Relaxed structures from a DFT study of Al(CH2CHCH2)(CH3) adsorbed on Al/Rh-terminated RhAl(110)

They can include metastable forms and reference structures, such as a clean host or a free molecule. Learned potentials proposed many of the starting structures, and made any amorphous part.

A slab (Al33C4H8Rh32), relaxed in rev-vdW-DF2 with the first 32 atoms held:
77
Lattice="10.3569 0 0 -3.4523 9.7646 0 0 0 25" pbc="T T F"
Rh 0.863 1.221 6
Al 3.452 1.221 6
Rh 6.042 1.221 6
Al 8.631 1.221 6
Al 0 3.662 6
Rh 2.589 3.662 6
Al 5.178 3.662 6
Rh 7.768 3.662 6
Rh -0.863 6.103 6
Al 1.726 6.103 6
Rh 4.315 6.103 6
Al 6.905 6.103 6
Al -1.726 8.544 6
Rh 0.863 8.544 6
Al 3.452 8.544 6
Rh 6.042 8.544 6
Al 0 0 8.114
Rh 2.589 0 8.114
Al 5.178 0 8.114
Rh 7.768 0 8.114
Rh -0.863 2.441 8.114
Al 1.726 2.441 8.114
Rh 4.315 2.441 8.114
Al 6.905 2.441 8.114
Al -1.726 4.882 8.114
Rh 0.863 4.882 8.114
Al 3.452 4.882 8.114
Rh 6.042 4.882 8.114
Rh -2.589 7.324 8.114
Al 0 7.324 8.114
Rh 2.589 7.324 8.114
Al 5.179 7.324 8.114
Rh 0.857 1.218 10.199
Al 3.461 1.23 10.233
Rh 6.045 1.217 10.178
Al 0.007 3.664 10.237
Rh 2.587 3.663 10.181
Al 5.173 3.658 10.244
Rh 7.772 3.664 10.183
Rh -0.893 6.12 10.21
Al 1.726 6.097 10.25
Rh 4.313 6.105 10.184
Rh 0.871 8.537 10.178
Al 3.445 8.537 10.231
Rh 6.072 8.533 10.223
Al 8.631 1.224 10.258
Al 6.901 6.101 10.267
Al -1.721 8.547 10.268
Rh 2.643 0.026 12.227
Rh 0.847 4.869 12.242
Rh 6.021 4.872 12.245
Rh 7.763 0.014 12.272
Rh 4.307 2.443 12.25
Rh 9.479 2.424 12.3
Rh 2.592 7.335 12.255
Al 6.874 2.444 12.423
Al 8.633 4.835 12.419
Al 3.435 4.868 12.439
Rh -2.576 7.318 12.411
Al 0.029 7.319 12.375
Al 5.15 7.348 12.383
Al 5.213 0.025 12.495
Al 1.716 2.451 12.467
Al -3.397 9.751 12.48
Al 8.866 0.985 14.329
C 7.101 7.902 14.517
C -2.094 7.098 14.57
H 6.158 7.383 14.738
H 1.185 0.031 14.843
C -3.287 9.372 14.805
H 8.16 6.054 14.882
H -1.153 7.568 14.873
H 6.644 9.506 15.821
H 7.338 2.283 15.945
C 8.171 1.573 16.071
H 7.797 0.722 16.664
H 8.955 2.076 16.662

A slab (Al33C4H8Rh32), relaxed in rev-vdW-DF2 with the first 32 atoms held:
77
Lattice="10.3569 0 0 -3.4523 9.7646 0 0 0 25" pbc="T T F"
Rh 0.863 1.221 6
Al 3.452 1.221 6
Rh 6.042 1.221 6
Al 8.631 1.221 6
Al 0 3.662 6
Rh 2.589 3.662 6
Al 5.178 3.662 6
Rh 7.768 3.662 6
Rh -0.863 6.103 6
Al 1.726 6.103 6
Rh 4.315 6.103 6
Al 6.905 6.103 6
Al -1.726 8.544 6
Rh 0.863 8.544 6
Al 3.452 8.544 6
Rh 6.042 8.544 6
Al 0 0 8.114
Rh 2.589 0 8.114
Al 5.178 0 8.114
Rh 7.768 0 8.114
Rh -0.863 2.441 8.114
Al 1.726 2.441 8.114
Rh 4.315 2.441 8.114
Al 6.905 2.441 8.114
Al -1.726 4.882 8.114
Rh 0.863 4.882 8.114
Al 3.452 4.882 8.114
Rh 6.042 4.882 8.114
Rh -2.589 7.324 8.114
Al 0 7.324 8.114
Rh 2.589 7.324 8.114
Al 5.179 7.324 8.114
Rh 0.859 1.224 10.178
Al 3.444 1.211 10.233
Rh 6.047 1.223 10.198
Al 0.007 3.669 10.231
Rh 2.582 3.668 10.178
Rh 7.737 3.673 10.223
Rh -0.861 6.101 10.184
Al 1.726 6.109 10.25
Rh 4.345 6.086 10.21
Al -1.721 8.548 10.244
Rh 0.865 8.543 10.181
Al 3.446 8.541 10.236
Rh 6.038 8.541 10.183
Al 8.63 1.217 10.258
Al 5.173 3.659 10.268
Al 6.908 6.105 10.267
Rh 4.262 2.415 12.227
Rh -2.568 7.334 12.245
Rh 2.606 7.337 12.242
Rh 7.782 0.017 12.299
Rh -0.859 2.427 12.273
Rh 0.86 4.871 12.256
Rh -0.855 9.763 12.25
Al -1.697 4.858 12.384
Al 3.423 4.887 12.376
Rh 6.028 4.887 12.411
Al 0.018 7.338 12.439
Al 5.176 7.37 12.419
Al -3.422 9.762 12.423
Al 1.692 2.416 12.495
Al 6.85 2.454 12.478
Al 1.736 9.755 12.467
Al 8.394 1.455 14.33
C 6.709 4.303 14.518
C 5.547 5.107 14.571
H 7.653 4.822 14.738
H 5.722 2.41 14.844
C 6.741 2.833 14.807
H 4.606 4.637 14.873
H 5.65 6.15 14.882
H 7.165 2.701 15.825
H 9.921 0.149 15.939
C 9.084 0.852 16.069
H 8.3 0.339 16.649
H 9.449 1.7 16.673

A slab (Al33C4H8Rh32), relaxed in rev-vdW-DF2 with the first 32 atoms held:
77
Lattice="10.3569 0 0 -3.4523 9.7646 0 0 0 25" pbc="T T F"
Rh 0.863 1.221 6
Al 3.452 1.221 6
Rh 6.042 1.221 6
Al 8.631 1.221 6
Al 0 3.662 6
Rh 2.589 3.662 6
Al 5.178 3.662 6
Rh 7.768 3.662 6
Rh -0.863 6.103 6
Al 1.726 6.103 6
Rh 4.315 6.103 6
Al 6.905 6.103 6
Al -1.726 8.544 6
Rh 0.863 8.544 6
Al 3.452 8.544 6
Rh 6.042 8.544 6
Al 0 0 8.114
Rh 2.589 0 8.114
Al 5.178 0 8.114
Rh 7.768 0 8.114
Rh -0.863 2.441 8.114
Al 1.726 2.441 8.114
Rh 4.315 2.441 8.114
Al 6.905 2.441 8.114
Al -1.726 4.882 8.114
Rh 0.863 4.882 8.114
Al 3.452 4.882 8.114
Rh 6.042 4.882 8.114
Rh -2.589 7.324 8.114
Al 0 7.324 8.114
Rh 2.589 7.324 8.114
Al 5.179 7.324 8.114
Rh 0.87 1.219 10.191
Al 3.454 1.226 10.249
Rh 6.035 1.223 10.183
Al 8.625 1.217 10.248
Rh 2.558 3.679 10.207
Rh 7.765 3.663 10.185
Rh -0.845 6.091 10.191
Rh 4.321 6.1 10.185
Al 6.9 6.093 10.239
Rh 6.051 8.534 10.187
Rh 0.865 8.552 10.182
Al 3.461 8.551 10.245
Al -0.005 3.66 10.279
Al 5.175 3.656 10.253
Al 1.734 6.106 10.262
Al -1.725 8.549 10.256
Rh 2.623 7.34 12.245
Rh 7.757 0.001 12.253
Rh 4.295 2.429 12.255
Rh 9.475 2.43 12.254
Rh 6.048 4.891 12.261
Rh -2.571 7.327 12.289
Al 0.028 7.323 12.329
Rh -0.875 9.733 12.318
Al 10.324 0.001 12.414
Al 1.72 2.402 12.442
Al 6.887 2.426 12.432
Rh 0.854 4.89 12.396
Al 3.479 4.879 12.375
Al 8.614 4.896 12.41
Al 5.168 0.006 12.477
Al 5.212 7.346 12.49
Al -1.612 8.375 14.393
C 0.802 4.864 14.667
H 1.752 4.345 14.825
H 1.798 6.751 14.809
C 0.82 6.256 14.907
H -0.067 4.307 15.029
C -0.255 7.061 15.399
H 0.063 0.073 15.599
H -1.055 6.476 15.881
C -2.558 9.191 15.922
H 0.112 7.876 16.044
H 1.585 0.049 16.516
H -2.975 8.421 16.593

A slab (Al33C4H8Rh32), relaxed in rev-vdW-DF2 with the first 32 atoms held:
77
Lattice="10.3569 0 0 -3.4523 9.7646 0 0 0 25" pbc="T T F"
Rh 0.863 1.221 6
Al 3.452 1.221 6
Rh 6.042 1.221 6
Al 8.631 1.221 6
Al 0 3.662 6
Rh 2.589 3.662 6
Al 5.178 3.662 6
Rh 7.768 3.662 6
Rh -0.863 6.103 6
Al 1.726 6.103 6
Rh 4.315 6.103 6
Al 6.905 6.103 6
Al -1.726 8.544 6
Rh 0.863 8.544 6
Al 3.452 8.544 6
Rh 6.042 8.544 6
Al 0 0 8.114
Rh 2.589 0 8.114
Al 5.178 0 8.114
Rh 7.768 0 8.114
Rh -0.863 2.441 8.114
Al 1.726 2.441 8.114
Rh 4.315 2.441 8.114
Al 6.905 2.441 8.114
Al -1.726 4.882 8.114
Rh 0.863 4.882 8.114
Al 3.452 4.882 8.114
Rh 6.042 4.882 8.114
Rh -2.589 7.324 8.114
Al 0 7.324 8.114
Rh 2.589 7.324 8.114
Al 5.179 7.324 8.114
Rh 0.867 1.217 10.185
Rh 6.038 1.226 10.183
Al 8.627 1.21 10.245
Rh 2.563 3.685 10.207
Al 5.174 3.658 10.249
Rh 7.761 3.657 10.182
Rh -0.845 6.09 10.191
Rh 4.319 6.097 10.191
Rh 0.861 8.546 10.185
Rh 6.054 8.538 10.187
Al -1.718 8.552 10.239
Al 3.454 8.55 10.248
Al 3.457 1.226 10.253
Al 0 3.654 10.262
Al 1.726 6.108 10.279
Al 6.901 6.1 10.256
Rh 9.49 2.404 12.245
Rh 7.764 0.009 12.253
Rh 4.32 2.464 12.255
Al -1.717 4.857 12.329
Rh 6.068 4.905 12.318
Rh 2.593 7.345 12.255
Rh 7.771 7.306 12.289
Rh -0.869 9.755 12.26
Al 5.186 0.022 12.433
Al 1.739 2.416 12.375
Rh 0.853 4.888 12.396
Al 3.488 4.901 12.442
Al -0.018 7.334 12.41
Al 5.167 7.354 12.415
Al 6.895 2.449 12.477
Al 6.895 9.726 12.49
Al 7.105 6.052 14.393
C 0.861 4.943 14.666
H -0.584 3.373 14.803
H 1.667 4.221 14.824
C -0.445 4.46 14.902
H 1.095 5.948 15.03
C -1.564 5.204 15.394
H 5.143 7.254 15.605
H -1.279 6.15 15.881
C 6.03 6.683 15.925
H 8.147 4.583 16.036
H 5.674 5.83 16.527
H 6.624 7.335 16.587

A slab (Al33C4H8Rh32), relaxed in rev-vdW-DF2 with the first 32 atoms held:
77
Lattice="10.3569 0 0 -3.4523 9.7646 0 0 0 25" pbc="T T F"
Rh 0.863 1.221 6
Al 3.452 1.221 6
Rh 6.042 1.221 6
Al 8.631 1.221 6
Al 0 3.662 6
Rh 2.589 3.662 6
Al 5.178 3.662 6
Rh 7.768 3.662 6
Rh -0.863 6.103 6
Al 1.726 6.103 6
Rh 4.315 6.103 6
Al 6.905 6.103 6
Al -1.726 8.544 6
Rh 0.863 8.544 6
Al 3.452 8.544 6
Rh 6.042 8.544 6
Al 0 0 8.114
Rh 2.589 0 8.114
Al 5.178 0 8.114
Rh 7.768 0 8.114
Rh -0.863 2.441 8.114
Al 1.726 2.441 8.114
Rh 4.315 2.441 8.114
Al 6.905 2.441 8.114
Al -1.726 4.882 8.114
Rh 0.863 4.882 8.114
Al 3.452 4.882 8.114
Rh 6.042 4.882 8.114
Rh -2.589 7.324 8.114
Al 0 7.324 8.114
Rh 2.589 7.324 8.114
Al 5.179 7.324 8.114
Rh 0.858 1.225 10.185
Al 3.455 1.231 10.245
Rh 6.045 1.216 10.183
Al -0.008 3.654 10.239
Rh 2.576 3.668 10.187
Al 5.177 3.656 10.248
Rh 7.77 3.659 10.185
Rh -0.881 6.116 10.191
Rh 4.311 6.109 10.191
Rh 0.869 8.549 10.182
Al 3.456 8.548 10.249
Rh 6.068 8.521 10.207
Al 8.626 1.215 10.253
Al 1.73 6.106 10.256
Al 6.904 6.098 10.278
Al -1.726 8.552 10.262
Rh 2.592 0.038 12.244
Rh 4.319 2.432 12.253
Rh -0.857 2.451 12.261
Rh 0.86 4.901 12.29
Rh 6.037 4.861 12.254
Al -0.011 7.35 12.329
Rh 2.562 7.302 12.317
Rh 4.311 9.742 12.255
Al 10.344 0.025 12.375
Al 6.896 2.419 12.433
Al -1.709 4.871 12.41
Al 3.463 4.852 12.416
Rh -2.58 7.317 12.396
Al 5.142 7.305 12.441
Al 1.736 2.48 12.489
Al 1.735 9.757 12.477
Al 1.521 6.16 14.394
C 7.757 7.259 14.664
H 6.949 7.98 14.824
H -1.156 8.829 14.805
C -1.294 7.742 14.9
H 7.523 6.253 15.025
C -0.175 6.999 15.392
H 3.476 4.955 15.61
C 2.609 5.556 15.927
H -0.458 6.049 15.875
H 0.467 7.618 16.04
H 2.997 6.424 16.487
H 2.016 4.945 16.628
